Relaxed crystal structures

ScCo6As4 (P-6m2), relaxed in r2SCAN:
{"group": "P-6m2", "cell": {"a": 6.761, "c": 3.585}, "sites": [["Sc", "1a", 0, 0, 0], ["Co", "3j", 0.5345, 0.4655, 0], ["Co", "3k", 0.2015, 0.7985, 0.5], ["As", "1c", "1/3", "2/3", 0], ["As", "3k", 0.8154, 0.1846, 0.5]]}

Ti5Mn4Ag (P4/mmm), relaxed in r2SCAN:
{"group": "P4/mmm", "cell": {"a": 2.997, "c": 15.95}, "sites": [["Ti", "1a", 0, 0, 0], ["Ti", "2g", 0, 0, 0.1957], ["Ti", "2g", 0, 0, 0.3747], ["Mn", "2h", 0.5, 0.5, 0.0955], ["Mn", "2h", 0.5, 0.5, 0.289], ["Ag", "1d", 0.5, 0.5, 0.5]]}
